Relaxed point defects in TcAlGe (I4mm)

Each is one defect in a periodic cell, named by the atoms that it adds and removes. Nearby atoms may have rearranged, and its site needn't be the most stable one. Unless it was free, the lattice is the bulk crystal's, which may come from another functional.

Tc in place of one Al atom (Al19Ge20Tc21, charge -4), relaxed in r2SCAN:
60
Lattice="3.2205 9.6614 0 9.6614 -3.2205 0 6.4409 3.2205 -8.1643" pbc="T T T"
Tc 12.884 6.435 -8.155
Tc 16.109 6.444 -8.145
Tc 9.663 9.64 -8.142
Ge 8.031 4.827 -7.04
Ge 11.24 1.604 -6.898
Ge 14.507 1.558 -6.898
Ge 11.267 4.812 -6.881
Ge 14.518 4.811 -6.87
Ge 8.03 8.041 -6.867
Ge 11.27 8.061 -6.887
Ge 14.498 8.055 -6.876
Ge 17.818 8.169 -6.827
Ge 11.136 11.395 -6.821
Al 12.869 0 -5.454
Al 9.639 3.195 -5.458
Al 12.868 3.186 -5.46
Tc 6.572 3.725 -5.465
Al 12.887 6.42 -5.463
Al 16.128 6.449 -5.464
Al 12.854 9.684 -5.471
Al 6.462 6.343 -5.438
Al 9.685 6.418 -5.45
Al 9.656 9.652 -5.447
Tc 4.827 1.593 -4.077
Tc 8.047 1.562 -4.055
Tc 11.237 1.604 -4.081
Tc 11.304 4.812 -4.102
Tc 14.505 4.808 -4.115
Tc 8.063 8.039 -4.093
Tc 11.268 8.045 -4.101
Tc 14.491 8.044 -4.117
Tc 4.624 4.827 -3.995
Tc 8.246 4.83 -3.967
Ge 6.415 3.246 -2.88
Ge 6.433 0 -2.802
Ge 9.639 0.016 -2.808
Ge 3.186 3.214 -2.783
Ge 9.69 3.21 -2.765
Ge 12.861 3.236 -2.775
Ge 6.429 6.38 -2.817
Ge 12.881 6.419 -2.816
Ge 9.687 6.466 -2.761
Ge 6.435 9.646 -2.826
Al 8.061 -1.604 -1.389
Al 1.608 1.603 -1.446
Al 4.843 1.606 -1.375
Al 8.036 1.631 -1.37
Al 11.27 1.615 -1.357
Al 4.823 4.816 -1.376
Al 8.067 4.815 -1.359
Al 4.851 8.008 -1.374
Al 8.043 8.026 -1.376
Al 11.281 4.811 -1.347
Tc 12.908 6.428 -0.203
Tc 9.667 0.03 -0.083
Tc 3.224 -0.021 -0.041
Tc 6.449 -0.015 -0.004
Tc 3.21 3.194 -0.001
Tc 6.444 6.423 -0.006
Tc 9.66 6.443 -0.001

Tc in place of one Al atom (Al19Ge20Tc21, charge +3, atomic moments summing to 1 μB), relaxed in r2SCAN:
60
Lattice="3.2205 9.6614 0 9.6614 -3.2205 0 6.4409 3.2205 -8.1643" pbc="T T T"
Tc 6.439 3.228 -8.028
Ge 11.27 1.62 -6.89
Ge 14.427 1.668 -6.888
Ge 11.277 4.846 -6.894
Ge 14.48 4.843 -6.894
Ge 8.107 4.9 -6.89
Ge 11.276 8.05 -6.896
Ge 14.481 8.049 -6.893
Ge 17.647 7.998 -6.877
Ge 8.046 8.06 -6.891
Ge 11.332 11.21 -6.879
Al 12.862 -0.006 -5.47
Tc 6.447 3.229 -5.534
Al 9.692 3.225 -5.473
Al 12.889 6.44 -5.463
Al 6.438 6.462 -5.47
Al 9.681 6.459 -5.451
Al 9.666 9.631 -5.469
Al 12.872 3.234 -5.446
Al 16.089 6.419 -5.447
Al 12.909 9.641 -5.447
Tc 4.87 1.64 -4.126
Tc 11.277 1.615 -4.084
Tc 8.027 1.651 -4.133
Tc 4.868 4.795 -4.116
Tc 8.02 4.801 -4.121
Tc 11.261 4.845 -4.087
Tc 14.487 4.818 -4.087
Tc 14.507 8.043 -4.086
Tc 8.053 8.051 -4.082
Tc 11.283 8.069 -4.082
Ge 6.439 -0.01 -2.805
Ge 9.675 -0.011 -2.796
Ge 3.199 3.222 -2.8
Ge 6.43 3.226 -2.763
Ge 9.676 3.23 -2.806
Ge 12.856 3.249 -2.793
Ge 12.88 6.448 -2.825
Ge 6.432 6.466 -2.801
Ge 9.674 6.463 -2.799
Ge 6.419 9.645 -2.794
Al 8.067 -1.61 -1.368
Al 1.612 1.59 -1.368
Al 4.83 1.6 -1.376
Al 8.063 1.601 -1.375
Al 11.273 1.609 -1.373
Al 4.834 4.838 -1.376
Al 8.064 4.83 -1.375
Al 11.276 4.843 -1.364
Al 8.056 8.045 -1.373
Al 4.819 8.055 -1.366
Tc 3.221 0 -0.012
Tc 6.44 0 -0.009
Tc 9.662 0 -0.019
Tc 3.225 3.224 -0.008
Tc 6.445 3.22 -0.014
Tc 9.663 3.217 -0.013
Tc 3.22 6.445 -0.009
Tc 6.447 6.44 -0.011
Tc 9.667 6.442 -0.008

Tc in place of one Al atom (Al19Ge20Tc21, charge +1, atomic moments summing to 2.8 μB), relaxed in r2SCAN:
60
Lattice="3.2205 9.6614 0 9.6614 -3.2205 0 6.4409 3.2205 -8.1643" pbc="T T T"
Tc 12.892 3.217 -8.163
Tc 9.66 6.435 -8.163
Ge 11.269 1.614 -6.884
Ge 14.478 1.624 -6.93
Ge 8.053 4.836 -6.908
Ge 11.273 4.838 -6.885
Ge 14.495 4.84 -6.882
Ge 8.046 8.056 -6.881
Ge 11.269 8.056 -6.888
Ge 14.487 8.061 -6.884
Ge 17.711 8.051 -6.908
Ge 11.264 11.279 -6.887
Al 12.895 -0.005 -5.458
Al 9.67 3.217 -5.463
Al 12.885 3.219 -5.45
Tc 6.398 3.274 -5.494
Al 6.444 6.428 -5.456
Al 9.669 6.439 -5.458
Al 12.889 6.439 -5.46
Al 16.107 6.437 -5.455
Al 9.662 9.656 -5.461
Al 12.89 9.659 -5.458
Tc 4.841 1.612 -4.074
Tc 8.047 1.625 -4.102
Tc 11.276 1.61 -4.088
Tc 8.051 4.827 -4.076
Tc 11.268 4.833 -4.096
Tc 14.495 4.823 -4.097
Tc 8.054 8.048 -4.087
Tc 11.276 8.062 -4.095
Tc 14.504 8.052 -4.096
Tc 4.828 4.832 -4.045
Ge 6.438 -0.006 -2.803
Ge 9.671 -0.004 -2.808
Ge 3.199 3.224 -2.792
Ge 6.44 3.219 -2.773
Ge 9.672 3.227 -2.804
Ge 12.86 3.241 -2.791
Ge 12.883 6.445 -2.814
Ge 6.433 6.465 -2.791
Ge 9.668 6.461 -2.806
Ge 6.426 9.65 -2.801
Al 8.062 -1.608 -1.391
Al 1.621 1.599 -1.383
Al 4.829 1.597 -1.365
Al 8.069 1.6 -1.367
Al 11.273 1.607 -1.368
Al 4.831 4.832 -1.363
Al 8.063 4.833 -1.365
Al 11.273 4.835 -1.382
Al 4.831 8.047 -1.374
Al 8.058 8.046 -1.369
Tc 12.887 6.446 -0.056
Tc 3.23 -0.006 -0.007
Tc 9.666 0.006 -0.017
Tc 6.448 3.216 -0.011
Tc 9.667 3.226 -0.003
Tc 3.218 6.434 -0.005
Tc 6.443 6.442 -0.004
Tc 9.662 6.444 -0.012

Tc in place of one Al atom (Al19Ge20Tc21, charge -1, atomic moments summing to 1 μB), loosely relaxed in r2SCAN:
60
Lattice="3.2205 9.6614 0 9.6614 -3.2205 0 6.4409 3.2205 -8.1643" pbc="T T T"
Tc 9.668 3.208 -8.16
Tc 12.893 3.204 -8.16
Tc 12.883 6.419 -8.159
Tc 16.107 6.453 -8.154
Tc 9.646 9.65 -8.15
Tc 12.878 9.662 -8.163
Tc 9.641 6.417 -8.144
Ge 14.491 1.606 -7.042
Ge 11.265 1.596 -6.882
Ge 8.003 4.78 -6.916
Ge 11.265 4.824 -6.872
Ge 14.508 4.823 -6.871
Ge 8.025 8.035 -6.868
Ge 11.262 8.059 -6.874
Ge 14.49 8.072 -6.874
Ge 17.757 8.096 -6.904
Ge 11.17 11.361 -6.835
Al 12.94 0.004 -5.456
Al 9.659 3.195 -5.455
Tc 6.181 3.518 -5.499
Al 9.649 6.416 -5.456
Al 12.888 6.429 -5.459
Al 16.113 6.448 -5.46
Al 9.653 9.655 -5.457
Al 12.869 9.675 -5.47
Al 12.888 3.201 -5.436
Al 6.427 6.358 -5.448
Tc 8.047 1.607 -4.098
Tc 11.28 1.601 -4.087
Tc 11.262 4.815 -4.101
Tc 14.497 4.811 -4.096
Tc 8.034 8.041 -4.095
Tc 11.262 8.051 -4.111
Tc 14.498 8.061 -4.11
Tc 4.845 1.585 -4.049
Tc 8.07 4.8 -4.042
Tc 4.779 4.857 -3.919
Ge 6.427 -0.001 -2.811
Ge 9.653 0.008 -2.823
Ge 3.19 3.225 -2.769
Ge 6.459 3.175 -2.798
Ge 9.658 3.216 -2.804
Ge 9.637 6.444 -2.814
Ge 12.882 6.435 -2.822
Ge 6.419 6.468 -2.761
Ge 6.427 9.664 -2.812
Ge 12.851 3.245 -2.745
Al 8.048 -1.615 -1.444
Al 1.62 1.605 -1.4
Al 4.822 1.592 -1.355
Al 8.061 1.603 -1.363
Al 11.264 1.607 -1.358
Al 8.044 4.816 -1.357
Al 11.254 4.823 -1.39
Al 8.045 8.048 -1.371
Al 4.834 8.051 -1.356
Al 4.828 4.816 -1.332
Tc 12.88 6.447 -0.165
Tc 9.665 0.011 -0.056
Tc 9.646 6.435 -0.048

Tc in place of one Al atom (Al19Ge20Tc21, charge -3, atomic moments summing to 0.9 μB), loosely relaxed in r2SCAN:
60
Lattice="3.2205 9.6614 0 9.6614 -3.2205 0 6.4409 3.2205 -8.1643" pbc="T T T"
Tc 12.882 6.426 -8.155
Tc 16.112 6.445 -8.161
Tc 12.883 9.655 -8.159
Tc 9.656 6.41 -8.147
Tc 9.662 9.649 -8.144
Ge 14.505 1.61 -7.05
Ge 11.262 1.597 -6.885
Ge 8.011 4.776 -6.932
Ge 11.273 4.822 -6.878
Ge 14.525 4.823 -6.866
Ge 8.028 8.036 -6.873
Ge 11.264 8.058 -6.873
Ge 14.506 8.059 -6.878
Ge 17.838 8.169 -6.828
Ge 11.158 11.382 -6.835
Al 12.926 -0.007 -5.454
Al 9.659 3.204 -5.455
Tc 6.28 3.669 -5.492
Al 9.664 6.404 -5.457
Al 12.897 6.427 -5.461
Al 16.141 6.458 -5.47
Al 12.869 9.676 -5.472
Al 12.885 3.204 -5.443
Al 6.442 6.341 -5.44
Al 9.652 9.65 -5.45
Tc 8.053 1.602 -4.093
Tc 11.265 1.601 -4.092
Tc 11.291 4.813 -4.1
Tc 14.519 4.811 -4.109
Tc 8.05 8.036 -4.094
Tc 11.269 8.051 -4.111
Tc 14.501 8.054 -4.119
Tc 4.829 1.559 -4.04
Tc 8.185 4.819 -3.994
Tc 4.703 4.837 -3.941
Ge 6.444 3.204 -2.852
Ge 6.433 0.001 -2.808
Ge 9.656 0.015 -2.82
Ge 3.197 3.215 -2.768
Ge 9.687 3.217 -2.784
Ge 12.869 3.247 -2.752
Ge 6.434 6.424 -2.79
Ge 9.666 6.444 -2.793
Ge 12.894 6.423 -2.821
Ge 6.437 9.654 -2.814
Al 8.058 -1.611 -1.449
Al 1.618 1.607 -1.41
Al 4.837 1.602 -1.366
Al 8.056 1.628 -1.369
Al 11.279 1.61 -1.357
Al 8.056 4.809 -1.361
Al 11.274 4.813 -1.363
Al 4.854 8.028 -1.363
Al 8.053 8.034 -1.372
Al 4.828 4.815 -1.345
Tc 12.892 6.439 -0.212
Tc 9.661 0.025 -0.082
Tc 3.236 -0.021 -0.015
Tc 6.461 -0.014 -0.008
Tc 9.664 6.436 -0.027

Tc in place of one Ge atom (Al20Ge19Tc21, charge +1, atomic moments summing to 1.9 μB), relaxed in r2SCAN:
60
Lattice="3.2205 9.6614 0 9.6614 -3.2205 0 6.4409 3.2205 -8.1643" pbc="T T T"
Tc 12.879 3.208 -8.157
Tc 9.652 6.446 -8.162
Tc 12.883 9.681 -8.162
Ge 11.266 1.617 -6.886
Ge 14.478 1.62 -6.894
Ge 8.049 4.846 -6.891
Ge 11.272 4.85 -6.877
Ge 14.478 4.831 -6.878
Ge 14.478 8.05 -6.883
Ge 8.044 8.059 -6.888
Ge 11.279 8.054 -6.88
Ge 17.697 8.057 -6.891
Ge 11.264 11.277 -6.89
Al 12.871 -0.003 -5.459
Al 6.446 3.226 -5.477
Al 9.675 3.224 -5.465
Al 12.871 3.222 -5.459
Al 16.091 6.427 -5.459
Al 6.439 6.453 -5.463
Al 9.678 6.455 -5.459
Al 9.662 9.642 -5.469
Al 12.901 9.652 -5.463
Al 12.885 6.44 -5.442
Tc 4.832 1.6 -4.111
Tc 8.034 1.62 -4.105
Tc 11.271 1.614 -4.092
Tc 4.849 4.822 -4.081
Tc 8.044 4.848 -4.104
Tc 11.267 4.837 -4.09
Tc 14.485 4.818 -4.085
Tc 14.496 8.048 -4.085
Tc 8.051 8.055 -4.097
Tc 11.28 8.066 -4.089
Ge 6.431 0.008 -2.8
Ge 9.662 0.002 -2.808
Ge 3.22 3.222 -2.798
Tc 6.433 3.206 -2.753
Ge 9.647 3.233 -2.804
Ge 12.86 3.234 -2.804
Ge 12.873 6.449 -2.8
Ge 6.442 6.451 -2.796
Ge 9.659 6.457 -2.807
Ge 6.427 9.657 -2.806
Al 8.05 -1.611 -1.375
Al 1.616 1.605 -1.374
Al 11.272 1.606 -1.378
Al 8.05 4.836 -1.362
Al 11.268 4.834 -1.375
Al 4.822 4.858 -1.352
Al 4.826 8.05 -1.371
Al 8.055 8.049 -1.374
Al 4.828 1.587 -1.349
Al 8.063 1.589 -1.345
Tc 9.657 -3.212 -0.001
Tc 3.219 0.002 -0.009
Tc 9.663 0.004 -0.013
Tc 6.444 3.218 -0.019
Tc 9.668 3.22 -0.002
Tc 3.216 6.443 -0.01
Tc 9.659 6.439 -0.01

Tc in place of one Ge atom (Al20Ge19Tc21, charge -1, atomic moments summing to 3.6 μB), loosely relaxed in r2SCAN:
60
Lattice="3.2205 9.6614 0 9.6614 -3.2205 0 6.4409 3.2205 -8.1643" pbc="T T T"
Tc 12.874 3.208 -8.152
Tc 9.646 6.45 -8.162
Tc 16.112 6.437 -8.16
Tc 12.887 9.68 -8.159
Tc 12.882 6.437 -8.081
Ge 11.264 1.616 -6.888
Ge 14.479 1.614 -6.897
Ge 8.046 4.848 -6.88
Ge 11.269 4.849 -6.871
Ge 14.474 4.834 -6.863
Ge 14.481 8.049 -6.876
Ge 8.045 8.06 -6.894
Ge 11.277 8.058 -6.87
Ge 17.699 8.057 -6.883
Ge 11.265 11.283 -6.892
Al 12.866 -0.002 -5.462
Al 9.678 3.226 -5.469
Al 16.088 6.419 -5.463
Al 6.438 6.45 -5.464
Al 9.677 6.461 -5.463
Al 9.662 9.647 -5.471
Al 12.897 9.654 -5.455
Al 6.442 3.223 -5.437
Al 12.874 3.219 -5.45
Al 12.884 6.441 -5.426
Tc 4.776 1.568 -4.165
Tc 8.097 4.886 -4.166
Tc 8.068 1.602 -4.128
Tc 11.274 1.614 -4.093
Tc 4.827 4.834 -4.092
Tc 11.274 4.833 -4.086
Tc 14.488 4.823 -4.08
Tc 8.049 8.056 -4.098
Tc 11.274 8.061 -4.085
Tc 14.488 8.051 -4.082
Ge 6.414 0.042 -2.82
Ge 9.656 0.008 -2.801
Ge 3.235 3.22 -2.808
Ge 9.625 3.245 -2.819
Ge 12.872 3.227 -2.794
Ge 6.449 6.425 -2.813
Ge 9.648 6.448 -2.806
Ge 12.872 6.45 -2.79
Ge 6.436 9.669 -2.805
Tc 6.455 3.188 -2.742
Al 8.033 -1.603 -1.382
Al 1.62 1.612 -1.372
Al 4.847 1.632 -1.364
Al 11.271 1.611 -1.383
Al 4.865 4.805 -1.353
Al 8.021 4.803 -1.371
Al 11.267 4.82 -1.374
Al 4.842 8.045 -1.375
Al 8.054 8.05 -1.382
Al 8.043 1.62 -1.333
Tc 9.656 -3.212 -0.008
Tc 3.223 0.006 -0.012
Tc 9.652 0.007 -0.018
Tc 3.23 6.441 -0.016
Tc 9.653 6.433 -0.017

Tc in place of one Ge atom (Al20Ge19Tc21, charge -3), loosely relaxed in r2SCAN:
60
Lattice="3.2205 9.6614 0 9.6614 -3.2205 0 6.4409 3.2205 -8.1643" pbc="T T T"
Tc 12.867 3.21 -8.102
Tc 16.099 6.441 -8.129
Tc 12.895 6.413 -7.992
Ge 11.247 1.619 -6.9
Ge 14.468 1.613 -6.885
Ge 8.047 4.859 -6.887
Ge 14.493 8.045 -6.882
Ge 8.044 8.07 -6.893
Ge 11.271 8.055 -6.914
Ge 17.706 8.064 -6.89
Ge 11.271 11.276 -6.9
Ge 14.466 4.838 -6.801
Ge 11.267 4.853 -6.843
Al 12.858 0.015 -5.465
Al 9.668 3.247 -5.483
Al 6.437 6.457 -5.451
Al 9.666 9.635 -5.49
Al 12.915 9.614 -5.501
Al 12.863 3.206 -5.421
Al 6.435 3.283 -5.425
Al 16.102 6.432 -5.44
Al 9.675 6.468 -5.449
Al 12.868 6.461 -5.405
Tc 8.128 1.549 -4.298
Tc 4.767 1.63 -4.175
Tc 8.066 4.925 -4.159
Tc 11.243 1.622 -4.086
Tc 11.266 4.83 -4.071
Tc 14.486 4.838 -4.068
Tc 4.808 4.858 -4.1
Tc 8.055 8.072 -4.094
Tc 11.263 8.068 -4.072
Tc 14.486 8.065 -4.073
Ge 9.647 0.015 -2.814
Ge 6.427 0.117 -2.824
Tc 6.66 2.87 -2.781
Ge 9.562 3.248 -2.825
Ge 12.892 3.204 -2.768
Ge 3.229 3.26 -2.815
Ge 6.436 6.434 -2.809
Ge 9.623 6.446 -2.787
Ge 12.857 6.452 -2.777
Ge 6.443 9.694 -2.796
Al 5.022 4.642 -1.45
Al 8.004 -1.582 -1.379
Al 1.612 1.626 -1.375
Al 11.245 1.631 -1.38
Al 7.908 4.729 -1.404
Al 11.247 4.804 -1.379
Al 4.84 8.051 -1.372
Al 8.071 8.08 -1.389
Al 4.885 1.711 -1.341
Al 8.038 1.615 -1.231
Tc 9.647 -3.2 -0.014
Tc 3.233 0.034 -0.036
Tc 9.645 0.013 -0.012
Tc 3.191 3.245 -0.005
Tc 3.219 6.439 -0.032
Tc 9.646 6.425 -0.023
Tc 6.454 6.461 -0.026

Tc in place of one Ge atom (Al20Ge19Tc21, charge -2, atomic moments summing to 0.9 μB), loosely relaxed in r2SCAN:
60
Lattice="3.2205 9.6614 0 9.6614 -3.2205 0 6.4409 3.2205 -8.1643" pbc="T T T"
Tc 9.636 6.46 -8.163
Tc 12.868 3.215 -8.118
Tc 16.101 6.44 -8.139
Tc 12.892 6.415 -8.019
Ge 11.256 1.618 -6.901
Ge 14.464 1.62 -6.891
Ge 8.047 4.856 -6.894
Ge 14.49 8.049 -6.879
Ge 8.043 8.065 -6.89
Ge 11.274 8.055 -6.899
Ge 17.701 8.056 -6.894
Ge 11.274 11.278 -6.898
Ge 14.472 4.837 -6.82
Ge 11.262 4.854 -6.849
Al 12.86 0.013 -5.465
Al 9.687 3.24 -5.482
Al 6.417 3.271 -5.458
Al 6.437 6.449 -5.452
Al 9.663 9.638 -5.482
Al 12.917 9.631 -5.488
Al 12.865 3.213 -5.429
Al 16.097 6.427 -5.442
Al 9.67 6.462 -5.444
Al 12.877 6.454 -5.411
Tc 8.127 1.574 -4.258
Tc 4.774 1.62 -4.156
Tc 11.258 1.625 -4.087
Tc 11.266 4.835 -4.075
Tc 14.488 4.833 -4.07
Tc 4.808 4.855 -4.104
Tc 8.052 4.871 -4.134
Tc 8.046 8.062 -4.091
Tc 11.269 8.071 -4.078
Tc 14.488 8.063 -4.072
Ge 9.65 0.02 -2.81
Ge 6.422 0.095 -2.821
Tc 6.595 2.957 -2.811
Ge 9.595 3.244 -2.815
Ge 12.89 3.205 -2.773
Ge 3.231 3.258 -2.808
Ge 6.43 6.428 -2.804
Ge 9.633 6.446 -2.793
Ge 12.863 6.454 -2.78
Ge 6.434 9.685 -2.796
Al 8.014 -1.584 -1.381
Al 1.614 1.626 -1.376
Al 11.256 1.625 -1.377
Al 4.982 4.682 -1.427
Al 7.949 4.741 -1.379
Al 11.259 4.809 -1.379
Al 4.836 8.049 -1.372
Al 8.065 8.069 -1.388
Al 8.023 1.633 -1.268
Al 4.882 1.685 -1.335
Tc 9.65 -3.202 -0.01
Tc 3.231 0.027 -0.029
Tc 9.645 0.014 -0.016
Tc 3.225 6.439 -0.024
Tc 9.65 6.425 -0.025
Tc 6.454 6.462 -0.022

Ge in place of one Al atom (Al39Ge41Tc40, charge +1), relaxed in r2SCAN:
120
Lattice="-9.6614 3.2205 -8.1643 -3.2205 -9.6614 -8.1643 -9.6614 3.2205 8.1643" pbc="T T T"
Tc -12.881 -6.44 -16.303
Ge -12.881 -6.44 -13.601
Tc -14.479 -4.843 -12.263
Tc -11.283 -4.842 -12.264
Ge -9.66 -6.441 -10.969
Ge -16.104 -3.218 -10.966
Ge -12.88 -3.22 -10.968
Ge -9.657 -3.217 -10.966
Ge -12.881 -6.44 -10.91
Al -17.712 -4.83 -9.535
Al -14.498 -4.825 -9.531
Al -11.264 -4.823 -9.531
Al -8.052 -4.827 -9.536
Al -14.494 -1.612 -9.536
Al -11.27 -1.609 -9.535
Tc -12.881 -6.44 -8.165
Tc -9.662 -6.438 -8.168
Tc -6.445 -6.435 -8.171
Tc -19.328 -3.22 -8.158
Tc -16.104 -3.221 -8.167
Tc -12.882 -3.221 -8.168
Tc -9.661 -3.217 -8.167
Tc -12.885 -0.005 -8.171
Tc -9.66 0.006 -8.158
Ge -8.056 -8.045 -6.886
Ge -4.856 -8.024 -6.891
Ge -14.491 -4.832 -6.883
Ge -11.272 -4.83 -6.883
Ge -8.052 -4.829 -6.884
Ge -4.834 -4.826 -6.886
Ge -20.905 -1.583 -6.89
Ge -17.707 -1.605 -6.886
Ge -14.492 -1.612 -6.884
Ge -11.276 -1.615 -6.886
Ge -8.045 -1.614 -6.885
Ge -14.496 1.606 -6.886
Ge -11.297 1.584 -6.891
Ge -8.024 1.585 -6.89
Al -9.663 -6.438 -5.451
Al -3.22 -6.419 -5.458
Al -19.3 -3.22 -5.458
Al -16.101 -3.221 -5.452
Al -12.883 -3.223 -5.451
Al -9.662 -3.22 -5.451
Al -6.44 -3.22 -5.451
Al -19.317 0.006 -5.45
Al -16.101 0 -5.452
Al -12.885 -0.004 -5.45
Al -9.66 -0.021 -5.458
Al -12.902 3.221 -5.458
Al -6.445 -6.435 -5.45
Al -6.435 -0.004 -5.45
Tc -8.048 -8.048 -4.081
Tc -14.491 -4.832 -4.078
Tc -11.273 -4.829 -4.078
Tc -8.051 -4.829 -4.082
Tc -4.831 -4.834 -4.082
Tc -17.715 -1.608 -4.083
Tc -14.492 -1.61 -4.082
Tc -11.273 -1.606 -4.082
Tc -8.049 -1.606 -4.082
Tc -4.829 -1.611 -4.082
Tc -20.929 1.608 -4.082
Tc -17.71 1.612 -4.082
Tc -14.488 1.61 -4.083
Tc -11.258 1.624 -4.099
Tc -8.062 1.624 -4.099
Tc -4.832 1.608 -4.082
Ge -9.661 -6.439 -2.799
Ge -16.102 -3.22 -2.799
Ge -12.882 -3.221 -2.799
Ge -9.66 -3.219 -2.799
Ge -6.439 -3.22 -2.8
Ge -3.219 -3.221 -2.799
Ge -16.101 0 -2.8
Ge -12.883 -0.003 -2.802
Ge -9.66 0 -2.804
Ge -6.436 -0.002 -2.802
Ge -3.218 -0.001 -2.8
Ge -19.32 3.222 -2.799
Ge -16.1 3.221 -2.799
Ge -12.881 3.221 -2.804
Al -14.49 -4.832 -1.368
Al -11.273 -4.831 -1.368
Al -8.051 -4.829 -1.371
Al -14.492 -1.611 -1.37
Al -11.271 -1.61 -1.371
Al -8.047 -1.607 -1.372
Al -4.829 -1.61 -1.371
Al -1.607 -1.609 -1.368
Al -17.71 1.612 -1.37
Al -14.489 1.607 -1.371
Al -11.276 1.604 -1.367
Al -8.043 1.605 -1.367
Al -4.829 1.61 -1.371
Al -17.713 4.833 -1.368
Tc -12.881 -3.225 0.006
Tc -9.656 -3.214 -0.007
Tc -6.44 -3.22 -0.001
Tc -16.101 0.001 -0.001
Tc -12.88 -0.002 -0.002
Tc -9.659 0.002 -0.004
Tc -6.438 0.002 -0.002
Tc -3.214 0.001 0.005
Tc -16.096 3.217 -0.007
Tc -12.879 3.22 -0.004
Ge -11.265 -1.604 1.278
Ge -8.049 -1.608 1.28
Ge -14.489 1.609 1.281
Ge -11.269 1.611 1.281
Ge -8.05 1.612 1.281
Ge -14.485 4.825 1.279
Al -12.879 0.001 2.713
Al -9.657 0.003 2.714
Al -6.44 0.002 2.713
Al -12.878 3.218 2.713
Al -9.66 3.221 2.714
Tc -11.268 1.61 4.086
Tc -8.049 1.613 4.087
Ge -9.66 3.221 5.366

Al in place of one Ge atom (Al41Ge39Tc40, charge -1), relaxed in r2SCAN:
120
Lattice="-9.6614 3.2205 -8.1643 -3.2205 -9.6614 -8.1643 -9.6614 3.2205 8.1643" pbc="T T T"
Tc -14.507 -4.814 -12.273
Tc -11.257 -4.814 -12.273
Ge -9.691 -6.439 -10.977
Ge -16.099 -3.224 -10.968
Ge -12.882 -3.249 -10.977
Ge -9.665 -3.223 -10.969
Al -8.059 -8.043 -9.542
Al -14.476 -4.846 -9.537
Al -11.288 -4.846 -9.537
Al -8.058 -4.836 -9.542
Al -14.486 -1.616 -9.542
Al -11.279 -1.617 -9.541
Tc -9.656 -6.439 -8.16
Tc -6.44 -6.438 -8.171
Tc -19.321 -3.222 -8.172
Tc -16.1 -3.222 -8.172
Tc -12.883 -3.214 -8.16
Tc -9.664 -3.223 -8.171
Tc -12.884 0.002 -8.17
Tc -9.664 -0.001 -8.172
Ge -4.83 -8.05 -6.882
Ge -8.051 -8.049 -6.887
Ge -14.489 -4.833 -6.882
Ge -11.274 -4.833 -6.882
Ge -8.051 -4.83 -6.886
Ge -4.83 -4.829 -6.888
Ge -20.933 -1.611 -6.882
Ge -17.711 -1.611 -6.887
Ge -14.492 -1.609 -6.886
Ge -11.273 -1.61 -6.886
Ge -8.052 -1.611 -6.888
Ge -14.493 1.612 -6.888
Ge -11.272 1.612 -6.882
Ge -8.053 1.611 -6.882
Al -9.66 -6.441 -5.453
Al -6.441 -6.44 -5.455
Al -3.22 -6.437 -5.457
Al -19.32 -3.22 -5.458
Al -16.101 -3.221 -5.455
Al -12.881 -3.219 -5.453
Al -9.662 -3.221 -5.455
Al -6.441 -3.22 -5.455
Al -19.322 0.001 -5.455
Al -16.102 0.001 -5.455
Al -12.882 0.001 -5.455
Al -9.662 -0.002 -5.457
Al -6.442 0 -5.455
Al -12.885 3.222 -5.457
Al -9.662 3.222 -5.437
Tc -17.709 -4.829 -4.087
Tc -14.491 -4.829 -4.083
Tc -11.271 -4.832 -4.083
Tc -8.052 -4.831 -4.086
Tc -4.831 -4.825 -4.088
Tc -17.709 -1.609 -4.089
Tc -14.492 -1.61 -4.086
Tc -11.271 -1.614 -4.088
Tc -8.051 -1.614 -4.088
Tc -4.831 -1.608 -4.086
Tc -17.713 1.611 -4.086
Tc -14.497 1.611 -4.089
Tc -11.287 1.596 -4.109
Tc -8.037 1.596 -4.109
Ge -9.659 -6.443 -2.802
Ge -16.105 -3.219 -2.804
Ge -12.879 -3.217 -2.802
Ge -9.66 -3.217 -2.803
Ge -6.441 -3.22 -2.803
Ge -3.222 -3.222 -2.803
Ge -16.102 0.001 -2.803
Ge -12.878 0.005 -2.805
Ge -9.661 0.03 -2.813
Ge -6.445 0.005 -2.804
Ge -3.223 0.003 -2.802
Ge -19.325 3.219 -2.802
Ge -16.1 3.22 -2.804
Ge -12.853 3.22 -2.813
Al -9.662 3.221 -2.818
Al -14.492 -4.828 -1.371
Al -11.269 -4.83 -1.371
Al -8.049 -4.832 -1.374
Al -14.49 -1.607 -1.375
Al -11.264 -1.602 -1.377
Al -8.057 -1.603 -1.377
Al -4.833 -1.608 -1.375
Al -1.613 -1.61 -1.371
Al -17.714 1.609 -1.374
Al -14.486 1.617 -1.378
Al -11.255 1.627 -1.373
Al -8.068 1.627 -1.372
Al -17.713 4.829 -1.371
Al -14.485 4.824 -1.377
Tc -12.88 -3.217 -0.008
Tc -9.66 -3.221 -0.006
Tc -6.441 -3.22 -0.007
Tc -16.103 0.001 -0.007
Tc -12.88 0.004 -0.007
Tc -9.661 -0.005 0.005
Tc -6.444 0.004 -0.007
Tc -3.223 0.003 -0.008
Tc -16.104 3.219 -0.006
Tc -12.888 3.221 0.004
Tc -9.661 3.221 0.006
Ge -11.271 -1.609 1.278
Ge -8.051 -1.61 1.278
Ge -14.492 1.611 1.278
Ge -11.269 1.614 1.283
Ge -8.054 1.614 1.283
Ge -14.492 4.83 1.278
Al -12.881 0.002 2.709
Al -9.663 0 2.711
Al -6.442 0.002 2.709
Al -12.883 3.222 2.711
Al -9.662 3.221 2.716
Tc -11.273 -1.605 4.077
Tc -11.273 1.613 4.082
Tc -8.053 1.61 4.082
Tc -4.835 1.61 4.078
Ge -9.661 3.221 5.364
Tc -9.662 3.221 8.162
